Relaxed point defects in Al2Te2Se (Imm2)

Each is one defect in a periodic cell, named by the atoms that it adds and removes. Nearby atoms may have rearranged, and its site needn't be the most stable one. Unless it was free, the lattice is the bulk crystal's, which may come from another functional.

One Se vacancy (Al20Se9Te20, charge +2), relaxed in r2SCAN+rVV10:
49
Lattice="10.3309 -6.1016 2.954 10.3309 6.1016 -2.954 6.1986 6.1016 8.862" pbc="T T T"
Al 4.12 1.893 0.05
Al 8.164 1.851 0.127
Al 12.51 1.855 0.125
Al 16.551 1.889 0.052
Te 12.361 7.994 1.207
Te 8.285 4.205 1.289
Te 12.403 4.2 1.306
Te 16.519 4.206 1.308
Se 8.212 -0.081 1.432
Se 12.461 -0.079 1.426
Se 3.929 -0.007 1.389
Se 16.764 -0.013 1.384
Al 10.332 -3.392 2.56
Al 14.438 7.901 2.838
Al 14.458 4.238 2.997
Al 6.215 4.251 2.961
Al 10.337 4.264 2.983
Al 18.478 4.263 3.076
Te 14.477 -1.878 4.235
Te 6.207 1.895 4.16
Te 10.373 1.922 4.183
Te 14.467 1.907 4.24
Te 18.601 1.913 4.249
Te 14.46 10.223 4.199
Se 14.476 6.137 4.35
Se 10.34 6.131 4.373
Se 18.57 6.185 4.389
Te 10.318 -1.747 4.462
Al 16.536 9.477 5.511
Al 8.295 1.834 5.803
Al 16.526 1.814 5.919
Al 12.406 1.868 5.909
Al 20.675 1.877 5.911
Al 12.507 -1.825 5.997
Te 12.345 4.212 7.144
Te 16.534 4.156 7.139
Te 8.28 4.149 7.166
Te 20.728 4.213 7.151
Te 12.38 7.99 7.231
Te 20.691 7.994 7.23
Se 16.507 -0.023 7.344
Se 12.389 0.046 7.372
Te 16.534 7.857 7.437
Al 14.424 4.265 8.763
Al 18.64 4.261 8.764
Al 10.348 4.209 8.9
Al 22.729 4.201 8.899
Te 14.463 1.94 10.109
Te 18.599 1.936 10.111

One Se vacancy (Al20Se9Te20, charge -2), relaxed in r2SCAN+rVV10:
49
Lattice="10.3309 -6.1016 2.954 10.3309 6.1016 -2.954 6.1986 6.1016 8.862" pbc="T T T"
Al 4.065 1.872 -0.096
Al 16.607 1.871 -0.076
Al 8.326 1.803 -0.021
Al 12.337 1.798 -0.03
Te 12.37 4.154 1.235
Te 12.377 8.051 1.241
Se 3.971 0.007 1.32
Se 16.684 0.002 1.333
Te 8.291 4.152 1.253
Te 16.54 4.156 1.277
Se 8.157 -0.044 1.39
Se 12.503 -0.043 1.388
Al 6.193 4.201 2.896
Al 14.451 4.22 2.893
Al 18.647 4.309 2.925
Al 14.463 8.014 2.934
Al 10.34 4.262 2.962
Al 10.407 -4.601 3.375
Te 14.432 -1.951 4.227
Te 10.321 -1.791 4.223
Te 6.211 1.906 4.207
Te 10.35 1.921 4.198
Te 14.466 1.926 4.224
Te 18.62 1.975 4.214
Se 10.262 6.139 4.339
Se 14.387 6.091 4.267
Se 18.525 6.15 4.338
Te 14.57 10.226 4.298
Al 12.327 -1.798 5.892
Al 8.277 1.922 5.905
Al 12.394 1.888 5.899
Al 16.546 1.855 5.898
Al 20.675 1.904 5.899
Al 16.554 10.682 6.404
Se 16.535 -0.043 7.248
Te 8.182 4.148 7.248
Te 12.388 4.199 7.175
Te 16.534 4.161 7.182
Te 20.706 4.222 7.162
Te 16.524 7.87 7.169
Te 12.413 8.048 7.208
Te 20.663 8.053 7.214
Se 12.493 0.044 7.314
Al 10.271 4.224 8.797
Al 22.807 4.225 8.799
Al 14.458 4.169 8.879
Al 18.63 4.186 8.851
Te 18.551 1.92 10.103
Te 14.559 1.924 10.179

One Se vacancy (Al20Se9Te20, charge +1, atomic moments summing to 0.4 μB), relaxed in r2SCAN+rVV10:
49
Lattice="10.3309 -6.1016 2.954 10.3309 6.1016 -2.954 6.1986 6.1016 8.862" pbc="T T T"
Al 4.035 1.887 0.011
Al 16.64 1.878 0.009
Al 12.44 1.841 0.116
Al 8.264 1.852 0.115
Te 12.351 7.974 1.174
Se 8.281 -0.201 1.384
Se 12.357 -0.202 1.388
Se 4.052 -0.029 1.367
Se 16.618 -0.023 1.376
Te 8.272 4.185 1.377
Te 12.472 4.171 1.417
Te 16.523 4.206 1.36
Al 10.299 -1.801 1.92
Al 14.377 8.109 2.802
Al 10.354 4.224 3.023
Al 6.18 4.291 3.012
Al 14.536 4.242 3.083
Al 18.494 4.28 3.092
Te 10.391 1.81 4.149
Te 6.202 1.911 4.158
Te 14.46 -1.893 4.28
Te 14.491 1.915 4.292
Te 18.569 1.924 4.3
Se 10.338 6.099 4.408
Se 14.525 6.289 4.366
Se 18.512 6.3 4.398
Te 14.668 10.147 4.367
Te 10.271 -2.234 4.536
Al 16.524 7.911 4.923
Al 8.343 2.009 5.77
Al 12.392 1.84 5.927
Al 20.692 1.827 5.913
Al 12.428 -1.788 5.976
Al 16.535 1.84 5.987
Te 12.261 4.193 7.11
Te 20.807 4.164 7.136
Te 16.533 4.211 7.167
Te 8.088 4.065 7.304
Te 12.397 8.01 7.308
Te 20.696 8.005 7.296
Se 12.43 0.046 7.405
Se 16.519 0.007 7.408
Te 16.552 8.548 7.501
Al 18.733 4.047 8.726
Al 14.323 4.056 8.709
Al 10.208 4.182 8.851
Al 22.867 4.181 8.866
Te 14.646 2.039 10.288
Te 18.411 2.033 10.306

One Te vacancy (Al20Se10Te19, charge +2), loosely relaxed in r2SCAN+rVV10:
49
Lattice="10.3309 -6.1016 2.954 10.3309 6.1016 -2.954 6.1986 6.1016 8.862" pbc="T T T"
Se 10.316 6.135 -1.621
Al 4.119 1.797 0.041
Al 16.545 1.791 0.019
Al 8.295 1.874 0.012
Al 12.388 1.863 -0.003
Te 16.516 4.139 1.216
Te 12.322 4.247 1.194
Te 8.357 4.267 1.2
Te 12.57 8.285 1.304
Se 4.052 -0.031 1.45
Se 8.27 0.027 1.444
Se 12.35 0.015 1.419
Se 16.619 -0.041 1.427
Al 10.323 -4.683 2.472
Al 14.386 4.01 2.739
Al 6.293 4.029 2.758
Al 14.599 7.823 2.944
Al 10.343 4.275 2.958
Al 17.307 4.68 3.714
Te 14.508 -1.943 4.163
Te 6.284 1.799 4.187
Te 14.378 1.802 4.203
Te 10.338 1.952 4.203
Se 14.963 5.776 4.245
Se 10.368 6.23 4.238
Te 18.407 2.177 4.288
Se 18.921 6.19 4.32
Te 14.497 10.076 4.336
Al 20.662 2.047 5.839
Al 16.383 1.728 5.927
Al 8.305 1.94 5.891
Al 12.357 1.962 5.911
Al 16.588 10.265 5.948
Al 13.662 -1.422 6.644
Se 16.021 -0.318 7.222
Te 16.481 4.037 7.243
Te 8.266 4.242 7.176
Te 12.374 4.291 7.155
Te 20.682 4.295 7.2
Te 16.541 7.937 7.173
Te 12.398 8.003 7.239
Te 20.669 8.052 7.219
Se 12.074 0.101 7.289
Al 18.605 4.305 8.837
Al 22.699 4.199 8.906
Al 10.334 4.254 8.866
Al 14.404 4.318 8.858
Te 14.368 1.912 10.017
Te 18.677 1.949 10.044

One Te vacancy (Al20Se10Te19, charge -2), loosely relaxed in r2SCAN+rVV10:
49
Lattice="10.3309 -6.1016 2.954 10.3309 6.1016 -2.954 6.1986 6.1016 8.862" pbc="T T T"
Se 10.317 6.178 -1.558
Al 12.348 1.909 -0.057
Al 16.377 1.905 -0.076
Al 8.192 1.847 0.008
Al 3.959 1.935 0.123
Te 16.619 4.092 1.247
Te 12.405 4.208 1.247
Se 16.463 0.024 1.334
Te 8.219 4.146 1.296
Se 4.125 -0.032 1.386
Se 8.255 -0.035 1.382
Se 12.383 0.069 1.368
Te 12.448 8.059 1.406
Al 19.791 3.972 2.5
Al 14.591 4.229 2.834
Al 10.35 4.158 2.923
Al 6.114 4.289 2.967
Al 14.514 7.934 3.001
Al 9.868 -3.842 3.408
Se 18.774 5.766 3.881
Te 10.422 1.83 4.205
Te 18.768 1.938 4.159
Te 6.213 1.958 4.24
Te 14.528 1.957 4.208
Se 14.561 6.034 4.334
Te 14.423 10.263 4.273
Te 14.26 -1.916 4.424
Se 10.368 5.971 4.386
Al 8.338 1.743 5.845
Al 16.665 1.949 5.787
Al 20.68 1.736 5.938
Al 12.48 1.904 5.914
Al 16.485 10.43 5.921
Al 11.979 -1.737 6.116
Te 20.541 7.96 7.063
Se 16.701 0.103 7.228
Te 8.22 4.097 7.159
Te 12.376 4.229 7.169
Te 16.527 4.199 7.206
Te 16.449 8.074 7.166
Te 20.588 4.062 7.255
Te 12.249 8.054 7.283
Se 12.676 0.141 7.392
Al 10.28 4.229 8.824
Al 14.422 4.185 8.862
Al 18.533 4.219 8.949
Al 22.662 4.222 8.883
Te 14.399 1.904 10.168
Te 18.277 2.112 10.495

One Te vacancy (Al20Se10Te19, charge +3, atomic moments summing to 0.6 μB), relaxed in r2SCAN+rVV10:
49
Lattice="10.3309 -6.1016 2.954 10.3309 6.1016 -2.954 6.1986 6.1016 8.862" pbc="T T T"
Se 10.333 6.133 -1.622
Al 4.115 1.822 0.042
Al 16.547 1.808 0.025
Al 8.296 1.903 0.005
Al 12.376 1.888 0
Te 16.513 4.149 1.219
Te 8.353 4.282 1.205
Te 12.322 4.263 1.198
Te 12.576 8.287 1.304
Se 8.308 0.028 1.437
Se 12.313 0.01 1.414
Se 16.642 -0.047 1.426
Se 4.071 -0.028 1.454
Al 10.324 -4.673 2.466
Al 14.385 4.016 2.749
Al 6.288 4.032 2.764
Al 14.605 7.815 2.945
Al 10.34 4.285 2.961
Al 17.321 4.678 3.716
Te 14.506 -1.928 4.162
Te 6.292 1.797 4.184
Te 14.369 1.802 4.2
Te 10.338 1.953 4.193
Se 10.383 6.233 4.249
Te 18.405 2.177 4.29
Se 14.984 5.78 4.254
Se 18.937 6.199 4.332
Te 14.496 10.078 4.33
Al 20.66 2.038 5.837
Al 16.375 1.718 5.924
Al 8.31 1.941 5.885
Al 12.351 1.967 5.904
Al 16.583 10.253 5.942
Al 13.653 -1.42 6.649
Se 16 -0.317 7.231
Te 16.475 4.034 7.235
Te 8.265 4.241 7.177
Te 12.367 4.295 7.16
Te 20.683 4.293 7.2
Te 16.541 7.926 7.168
Te 12.394 7.988 7.241
Te 20.665 8.036 7.231
Se 12.059 0.111 7.294
Al 18.598 4.282 8.826
Al 10.325 4.233 8.869
Al 22.701 4.18 8.9
Al 14.4 4.293 8.853
Te 14.36 1.893 10.013
Te 18.682 1.931 10.034

One Te vacancy (Al20Se10Te19, charge +1, atomic moments summing to 0.4 μB), loosely relaxed in r2SCAN+rVV10:
49
Lattice="10.3309 -6.1016 2.954 10.3309 6.1016 -2.954 6.1986 6.1016 8.862" pbc="T T T"
Se 10.316 6.126 -1.607
Al 4.128 1.815 0.05
Al 8.294 1.86 -0.001
Al 12.394 1.884 -0.006
Al 16.507 1.849 0.052
Te 8.366 4.232 1.201
Te 12.37 4.234 1.235
Te 16.59 4.171 1.223
Te 12.53 8.329 1.269
Se 4.071 -0.035 1.43
Se 8.284 -0.004 1.405
Se 12.359 0.012 1.39
Se 16.576 -0.025 1.418
Al 10.301 -4.624 2.532
Al 6.298 4.032 2.762
Al 14.485 4.088 2.79
Al 14.516 7.88 2.925
Al 10.364 4.243 2.964
Al 17.189 4.556 3.906
Te 14.518 -1.909 4.154
Te 6.254 1.815 4.193
Te 14.413 1.835 4.192
Te 10.324 1.913 4.213
Te 18.561 2.034 4.267
Se 14.762 5.939 4.256
Se 18.827 6.139 4.336
Se 10.407 6.155 4.3
Te 14.483 10.156 4.298
Al 16.482 1.74 5.843
Al 20.68 1.938 5.85
Al 8.272 1.88 5.909
Al 12.381 1.962 5.878
Al 16.58 10.284 5.918
Al 13.658 -1.393 6.644
Se 16.059 -0.276 7.191
Te 16.502 4.055 7.187
Te 8.275 4.218 7.164
Te 20.685 4.227 7.19
Te 12.385 4.279 7.153
Te 12.391 8.012 7.228
Te 16.543 7.963 7.166
Te 20.662 8.028 7.204
Se 12.068 0.118 7.271
Al 14.434 4.281 8.827
Al 18.597 4.301 8.807
Al 10.337 4.235 8.859
Al 22.701 4.219 8.895
Te 14.357 1.915 10.055
Te 18.651 1.973 10.089

One Te vacancy (Al20Se10Te19, charge -1, atomic moments summing to 0.4 μB), loosely relaxed in r2SCAN+rVV10:
49
Lattice="10.3309 -6.1016 2.954 10.3309 6.1016 -2.954 6.1986 6.1016 8.862" pbc="T T T"
Se 10.319 6.174 -1.521
Al 16.454 1.878 -0.055
Al 8.219 1.857 0.009
Al 12.38 1.91 -0.026
Al 4.018 1.913 0.094
Te 16.699 4.113 1.262
Te 8.228 4.158 1.295
Te 12.466 4.212 1.275
Se 4.125 -0.034 1.386
Se 8.255 -0.026 1.383
Se 16.475 0.018 1.364
Se 12.373 0.059 1.386
Te 12.383 8.059 1.358
Al 19.331 3.923 2.457
Al 10.362 4.191 2.923
Al 14.624 4.249 2.897
Al 6.123 4.274 2.969
Al 14.487 7.991 2.967
Al 9.992 -3.881 3.389
Se 18.869 5.791 3.952
Te 6.2 1.935 4.231
Te 10.391 1.853 4.181
Te 18.699 1.894 4.203
Te 14.523 1.952 4.212
Se 14.548 6.099 4.325
Te 14.43 10.302 4.262
Te 14.282 -1.92 4.371
Se 10.345 6.002 4.389
Al 8.326 1.749 5.846
Al 16.612 1.923 5.845
Al 12.442 1.893 5.882
Al 16.503 10.435 5.92
Al 12.002 -1.806 5.978
Al 20.655 1.768 5.952
Te 20.601 7.982 7.119
Te 8.235 4.096 7.167
Te 12.389 4.201 7.171
Te 16.535 4.206 7.2
Te 16.487 8.092 7.184
Se 12.537 0.069 7.314
Se 16.624 0.069 7.267
Te 20.597 4.088 7.256
Te 12.295 8.041 7.256
Al 10.302 4.223 8.83
Al 14.442 4.206 8.855
Al 18.542 4.229 8.942
Al 22.682 4.228 8.885
Te 14.457 1.927 10.185
Te 18.321 2.095 10.481

One Al vacancy (Al19Se10Te20, charge -3), loosely relaxed in r2SCAN+rVV10:
49
Lattice="10.3309 -6.1016 2.954 10.3309 6.1016 -2.954 6.1986 6.1016 8.862" pbc="T T T"
Se 10.351 6.013 -1.485
Al 4.041 1.895 -0.076
Al 16.623 1.899 -0.077
Al 12.388 1.849 -0.036
Al 8.276 1.854 -0.036
Se 4.221 0.032 1.34
Se 16.438 0.037 1.337
Te 8.266 4.179 1.258
Te 12.404 4.18 1.257
Te 16.546 4.169 1.32
Te 12.406 8.049 1.275
Se 8.232 -0.001 1.359
Se 12.413 -0.001 1.364
Al 6.197 4.204 2.933
Al 10.335 4.233 2.931
Al 14.468 4.21 2.935
Al 18.708 4.287 2.924
Al 14.437 7.989 2.967
Te 10.336 1.894 4.204
Te 18.587 1.951 4.247
Te 10.333 -2.086 4.263
Te 14.447 -1.939 4.276
Te 6.204 1.911 4.261
Te 14.476 1.922 4.266
Se 10.297 6.097 4.325
Se 14.41 6.084 4.324
Te 14.523 10.275 4.264
Se 18.531 6.132 4.355
Al 12.283 -1.801 5.883
Al 8.288 1.896 5.923
Al 12.389 1.888 5.917
Al 16.559 1.863 5.946
Al 20.668 1.873 5.888
Al 16.541 10.342 6.076
Te 8.229 4.193 7.197
Te 12.386 4.208 7.17
Te 20.675 4.19 7.169
Te 16.53 7.901 7.159
Te 12.393 8.085 7.189
Te 20.668 8.078 7.19
Se 12.472 0.041 7.32
Se 16.553 -0.04 7.29
Te 16.527 4.13 7.26
Al 10.301 4.268 8.828
Al 22.76 4.273 8.824
Al 14.416 4.128 8.935
Al 18.645 4.135 8.931
Te 14.573 1.96 10.273
Te 18.492 1.969 10.27

One Al vacancy (Al19Se10Te20, charge -2, atomic moments summing to 0.6 μB), relaxed in r2SCAN+rVV10:
49
Lattice="10.3309 -6.1016 2.954 10.3309 6.1016 -2.954 6.1986 6.1016 8.862" pbc="T T T"
Se 10.445 6.235 -1.851
Al 3.998 1.898 -0.054
Al 16.656 1.895 -0.063
Al 8.249 1.852 -0.006
Al 12.411 1.859 -0.007
Se 4.038 0.006 1.349
Te 8.278 4.169 1.285
Te 12.394 4.18 1.287
Te 16.561 4.162 1.326
Te 12.397 8.056 1.297
Se 8.205 -0.014 1.371
Se 12.422 -0.001 1.378
Se 16.591 0.018 1.354
Al 6.178 4.224 2.937
Al 14.484 4.209 2.945
Al 18.712 4.282 2.945
Al 10.336 4.213 2.977
Al 14.454 7.963 2.957
Te 6.2 1.91 4.232
Te 10.347 1.87 4.223
Te 14.484 10.263 4.249
Te 10.338 -2.048 4.276
Te 14.425 -1.933 4.28
Te 14.475 1.915 4.266
Te 18.603 1.947 4.261
Se 14.426 6.08 4.333
Se 10.297 6.088 4.358
Se 18.515 6.12 4.379
Al 12.28 -1.789 5.915
Al 8.278 1.846 5.906
Al 12.396 1.881 5.935
Al 16.555 1.874 5.944
Al 20.669 1.863 5.921
Al 16.547 10.324 5.954
Te 8.26 4.157 7.167
Te 12.393 4.21 7.182
Te 16.526 4.174 7.229
Te 20.663 4.187 7.196
Te 16.528 7.98 7.199
Te 12.362 8.056 7.221
Te 20.688 8.051 7.21
Se 16.542 -0.026 7.297
Se 12.48 0.045 7.355
Al 10.317 4.231 8.833
Al 22.736 4.239 8.848
Al 14.439 4.137 8.921
Al 18.61 4.151 8.927
Te 14.587 1.943 10.236
Te 18.467 1.942 10.235

One interstitial Se atom (Al20Se11Te20, charge -2), relaxed in r2SCAN+rVV10:
51
Lattice="10.3309 -6.1016 2.954 10.3309 6.1016 -2.954 6.1986 6.1016 8.862" pbc="T T T"
Al 8.316 2.089 -0.1
Al 12.36 1.812 0.028
Al 16.49 1.829 0.013
Al 4.102 1.355 0.234
Se 5.703 -0.356 1.16
Se 9.05 0.286 1.154
Se 19.789 0.289 1.18
Se 2.531 -0.333 1.262
Se 12.563 -0.071 1.391
Se 16.281 -0.054 1.369
Te 16.489 4.101 1.413
Te 8.21 4.287 1.367
Te 12.362 7.958 1.352
Te 12.357 4.064 1.455
Al 10.192 -4.026 2.858
Al 6.132 4.179 3.014
Al 18.572 4.234 3.04
Al 10.258 4.219 3.064
Al 14.435 4.173 3.087
Al 14.428 7.999 3.059
Te 14.499 1.794 4.243
Te 14.428 -2.255 4.28
Te 10.303 -1.825 4.307
Te 6.138 1.849 4.274
Te 10.272 1.874 4.26
Te 18.56 1.925 4.294
Te 14.548 10.262 4.345
Se 10.28 6.12 4.405
Se 14.411 6.084 4.415
Se 18.491 6.093 4.425
Al 8.2 1.826 5.942
Al 12.408 1.772 5.883
Al 20.624 1.859 5.942
Al 12.382 -1.955 5.95
Al 16.501 1.896 6.004
Al 17.015 10.83 6.126
Te 12.291 4.089 7.011
Te 8.319 4.168 7.05
Te 16.617 8.383 7.14
Te 20.629 4.148 7.198
Te 12.351 8.036 7.249
Te 20.621 8.008 7.211
Se 12.399 -0.074 7.311
Se 16.44 -0.035 7.329
Te 16.384 4.156 7.309
Al 18.528 4.183 8.847
Al 22.745 4.196 8.832
Al 10.291 4.272 8.969
Al 13.962 4.688 8.996
Te 14.307 2.255 10.081
Te 18.577 1.92 10.226

One interstitial Se atom (Al20Se11Te20, charge -1, atomic moments summing to 0.7 μB), loosely relaxed in r2SCAN+rVV10:
51
Lattice="10.3309 -6.1016 2.954 10.3309 6.1016 -2.954 6.1986 6.1016 8.862" pbc="T T T"
Al 8.236 1.908 -0.064
Al 12.379 1.889 0.011
Al 16.477 1.894 -0.004
Al 4.057 1.581 0.264
Se 8.775 0.033 1.25
Se 2.557 -0.06 1.305
Se 5.581 -0.023 1.269
Se 20.035 0.066 1.273
Se 12.459 0.01 1.385
Se 16.359 0.021 1.372
Te 12.348 4.139 1.407
Te 8.216 4.155 1.353
Te 16.506 4.156 1.375
Te 12.358 8.007 1.372
Al 10.277 -4.182 2.906
Al 6.14 4.192 3.014
Al 10.268 4.216 3.044
Al 14.436 4.197 3.041
Al 18.582 4.216 3.017
Al 14.435 7.941 3.025
Te 14.454 1.843 4.248
Te 14.451 10.278 4.219
Te 14.419 -2.064 4.295
Te 10.313 -1.925 4.295
Te 6.175 1.889 4.314
Te 10.296 1.886 4.28
Te 18.596 1.891 4.265
Se 10.265 6.104 4.408
Se 14.394 6.072 4.419
Se 18.539 6.078 4.404
Al 12.39 1.848 5.936
Al 16.518 1.832 5.922
Al 16.574 10.437 5.862
Al 12.38 -1.898 5.97
Al 8.241 1.855 5.974
Al 20.626 1.872 5.975
Te 8.306 4.177 7.173
Te 12.312 4.156 7.166
Te 16.51 4.155 7.159
Te 20.635 4.2 7.202
Te 12.314 8.083 7.234
Te 16.539 8.144 7.176
Te 20.623 8.139 7.195
Se 12.347 -0.019 7.335
Se 16.491 -0.022 7.33
Al 14.391 4.288 8.776
Al 18.559 4.233 8.865
Al 22.722 4.24 8.861
Al 10.287 4.476 9.076
Te 14.396 2.013 10.121
Te 18.595 1.961 10.187

One interstitial Se atom (Al20Se11Te20, charge -3, atomic moments summing to 0.4 μB), loosely relaxed in r2SCAN+rVV10:
51
Lattice="10.3309 -6.1016 2.954 10.3309 6.1016 -2.954 6.1986 6.1016 8.862" pbc="T T T"
Al 8.316 2.057 -0.095
Al 12.367 1.827 0.012
Al 16.479 1.821 0.001
Al 4.105 1.349 0.266
Se 5.756 -0.444 1.204
Se 9.069 0.262 1.159
Se 19.799 0.264 1.187
Se 2.498 -0.433 1.281
Te 12.365 7.98 1.321
Se 12.576 -0.062 1.365
Se 16.289 -0.06 1.361
Te 16.485 4.081 1.429
Te 8.21 4.265 1.373
Te 12.356 4.068 1.469
Al 10.196 -4.054 2.856
Al 6.105 4.23 3.006
Al 18.574 4.222 3.04
Al 14.425 8.022 3.034
Al 10.254 4.207 3.064
Al 14.431 4.184 3.102
Te 6.126 1.87 4.24
Te 10.273 1.859 4.249
Te 14.423 -2.109 4.282
Te 10.294 -1.844 4.31
Te 14.494 1.812 4.253
Te 18.562 1.914 4.294
Te 14.566 10.283 4.306
Se 10.294 6.115 4.395
Se 14.399 6.114 4.399
Se 18.467 6.096 4.403
Al 12.401 -1.904 5.94
Al 8.187 1.83 5.917
Al 12.395 1.793 5.892
Al 20.638 1.856 5.933
Al 16.503 1.918 6.01
Al 17.038 10.791 6.154
Te 12.293 4.105 7.012
Te 8.321 4.154 7.041
Te 16.615 8.356 7.147
Te 20.632 4.119 7.228
Te 20.62 7.997 7.197
Se 12.346 -0.043 7.331
Se 16.486 -0.001 7.349
Te 16.362 4.189 7.272
Te 12.402 8.059 7.255
Al 18.481 4.176 8.844
Al 22.789 4.183 8.832
Al 10.304 4.274 8.975
Al 13.943 4.655 9.048
Te 14.305 2.218 10.09
Te 18.526 1.954 10.222

One interstitial Te atom (Al20Se10Te21, charge -2), relaxed in r2SCAN+rVV10:
51
Lattice="10.3309 -6.1016 2.954 10.3309 6.1016 -2.954 6.1986 6.1016 8.862" pbc="T T T"
Se 10.258 6.078 -1.615
Al 12.449 1.84 -0.069
Al 16.615 1.79 -0.087
Al 8.32 1.815 0.008
Al 4.141 1.939 0.13
Te 8.433 4.13 1.122
Te 16.622 4.105 1.127
Te 12.452 4.175 1.136
Te 12.283 8.152 1.153
Se 16.481 -0.031 1.349
Se 8.223 -0.052 1.407
Se 4.092 -0.005 1.438
Se 12.375 0.01 1.378
Al 14.532 4.22 2.772
Al 18.655 4.243 2.849
Al 10.373 -4.255 2.912
Al 10.453 4.404 2.969
Al 14.124 7.731 3.023
Al 6.773 4.574 3.199
Se 15.452 5.996 3.966
Te 10.382 -1.927 4.125
Te 14.42 1.984 4.129
Se 8.823 5.744 4.121
Te 10.363 2.028 4.168
Te 18.542 1.953 4.19
Se 18.916 6.105 4.226
Te 12.047 6.368 4.213
Te 14.381 10.121 4.24
Te 14.681 -1.894 4.296
Te 6.195 2.204 4.262
Al 12.521 -1.81 5.77
Al 8.259 1.879 5.819
Al 12.384 1.889 5.843
Al 16.449 1.997 5.823
Al 16.462 10.28 5.896
Al 20.493 1.624 6.019
Te 16.553 7.959 7.137
Te 20.724 7.962 7.124
Se 12.265 0.018 7.202
Se 15.851 0.22 7.16
Te 12.415 4.143 7.247
Te 20.612 4.063 7.191
Te 16.54 4.254 7.196
Te 8.263 4.113 7.285
Te 12.39 8.026 7.32
Al 10.338 4.233 8.913
Al 14.492 4.19 8.88
Al 18.604 4.222 8.884
Al 22.683 4.165 8.874
Te 14.542 1.825 10.064
Te 18.665 1.906 10.161

One interstitial Te atom (Al20Se10Te21, charge -1, atomic moments summing to 0.6 μB), relaxed in r2SCAN+rVV10:
51
Lattice="10.3309 -6.1016 2.954 10.3309 6.1016 -2.954 6.1986 6.1016 8.862" pbc="T T T"
Se 10.331 6.091 -1.565
Al 12.469 1.813 -0.067
Al 16.596 1.817 -0.065
Al 8.338 1.808 -0.022
Al 4.173 1.908 0.089
Te 8.393 4.139 1.085
Te 12.397 4.145 1.12
Te 16.602 4.153 1.155
Te 12.353 8.106 1.248
Se 16.523 -0.033 1.342
Se 4.125 -0.01 1.429
Se 8.269 -0.028 1.411
Se 12.421 -0.015 1.378
Al 14.469 4.27 2.733
Al 14.511 8.073 2.754
Al 10.395 -4.256 2.946
Al 18.65 4.221 2.862
Al 10.339 4.329 2.962
Al 6.611 4.585 3.037
Te 14.431 2.046 4.131
Te 6.324 2.16 4.135
Se 8.73 5.801 4.099
Se 15.028 6.156 4.051
Te 10.402 -1.932 4.171
Te 18.582 1.937 4.194
Te 10.356 1.965 4.178
Te 14.648 -1.9 4.279
Se 18.657 6.082 4.267
Te 14.466 10.256 4.257
Te 11.829 6.061 4.35
Al 12.512 -1.844 5.823
Al 16.47 2.001 5.817
Al 8.307 1.877 5.86
Al 12.398 1.883 5.85
Al 16.534 10.307 5.933
Al 20.527 1.578 6.04
Se 15.8 0.212 7.139
Te 20.735 7.929 7.121
Te 16.576 7.962 7.129
Se 12.205 0.01 7.214
Te 20.647 4.024 7.173
Te 16.574 4.239 7.207
Te 8.299 4.128 7.268
Te 12.453 4.105 7.296
Te 12.423 8.013 7.269
Al 10.361 4.209 8.926
Al 14.54 4.199 8.908
Al 18.644 4.201 8.883
Al 22.712 4.17 8.854
Te 14.554 1.865 10.12
Te 18.67 1.891 10.169

One interstitial Al atom (Al21Se10Te20, charge +3), relaxed in r2SCAN+rVV10:
51
Lattice="10.3309 -6.1016 2.954 10.3309 6.1016 -2.954 6.1986 6.1016 8.862" pbc="T T T"
Se 10.276 6.05 -1.58
Al 12.373 6.049 -0.39
Al 12.389 1.703 -0.095
Al 4.108 1.953 -0.071
Al 8.232 1.805 0.038
Al 16.547 1.802 0.027
Te 12.383 4.003 1.344
Te 16.539 4.148 1.263
Te 8.229 4.161 1.251
Te 12.377 8.111 1.32
Se 8.152 -0.064 1.421
Se 12.397 -0.068 1.396
Se 16.615 -0.078 1.399
Se 4.145 -0.043 1.38
Al 10.32 -4.154 2.874
Al 6.182 4.228 2.959
Al 10.183 4.208 3.003
Al 14.581 4.212 3.01
Al 18.584 4.218 2.972
Al 14.589 7.909 2.976
Te 10.293 -1.907 4.199
Te 14.473 -1.895 4.193
Te 6.213 1.871 4.178
Te 10.331 1.871 4.198
Te 14.435 1.883 4.219
Te 18.546 1.871 4.204
Te 14.446 10.247 4.213
Se 10.403 6.06 4.368
Se 14.377 6.074 4.366
Se 18.563 6.08 4.359
Al 12.384 -1.786 5.788
Al 16.526 10.151 5.838
Al 8.27 1.797 5.87
Al 12.375 1.847 5.907
Al 16.489 1.821 5.91
Al 20.506 1.807 5.948
Te 8.252 4.147 7.154
Te 16.508 4.14 7.178
Te 20.652 4.136 7.166
Te 12.387 4.16 7.198
Te 12.388 7.942 7.189
Te 16.482 7.919 7.185
Te 20.686 7.919 7.183
Se 12.371 -0.033 7.296
Se 16.517 -0.032 7.32
Al 10.307 4.058 8.801
Al 18.573 4.189 8.832
Al 14.465 4.186 8.872
Al 22.704 4.164 8.861
Te 14.447 1.839 10.123
Te 18.582 1.842 10.107

One interstitial Al atom (Al21Se10Te20, charge +2, atomic moments summing to 0.3 μB), loosely relaxed in r2SCAN+rVV10:
51
Lattice="10.3309 -6.1016 2.954 10.3309 6.1016 -2.954 6.1986 6.1016 8.862" pbc="T T T"
Se 10.186 5.974 -1.618
Al 12.41 6.484 -0.734
Al 12.383 1.801 -0.053
Al 8.218 1.796 0.018
Al 16.553 1.799 0.021
Al 4.031 1.877 0.026
Te 12.391 4.19 1.212
Se 4.291 -0.174 1.339
Te 8.229 4.138 1.259
Te 16.545 4.134 1.271
Se 8.182 -0.073 1.406
Se 16.601 -0.066 1.416
Se 12.351 -0.009 1.412
Te 12.366 8.131 1.455
Al 10.369 -4.205 2.931
Al 10.263 4.216 2.932
Al 14.509 4.206 2.943
Al 6.184 4.212 2.963
Al 18.58 4.2 2.984
Al 14.57 7.902 3.02
Te 14.449 -1.938 4.242
Te 6.189 1.861 4.194
Te 10.343 1.875 4.161
Te 14.451 1.869 4.176
Te 18.568 1.869 4.244
Te 14.439 10.237 4.231
Te 10.309 -1.95 4.251
Se 18.583 6.086 4.342
Se 10.33 6.018 4.39
Se 14.411 6.031 4.371
Al 8.281 1.793 5.836
Al 16.521 10.116 5.829
Al 12.382 -1.824 5.878
Al 12.396 1.829 5.856
Al 16.482 1.82 5.903
Al 20.511 1.813 6.025
Te 8.261 4.12 7.149
Te 12.414 4.131 7.15
Te 16.511 4.135 7.182
Te 20.642 4.151 7.219
Te 16.492 7.896 7.193
Te 20.677 7.886 7.202
Te 12.336 7.952 7.23
Se 12.361 0.002 7.303
Se 16.476 -0.036 7.311
Al 10.348 3.988 8.76
Al 14.46 4.169 8.865
Al 18.561 4.229 8.871
Al 22.706 4.158 8.901
Te 18.582 1.855 10.098
Te 14.472 1.849 10.155
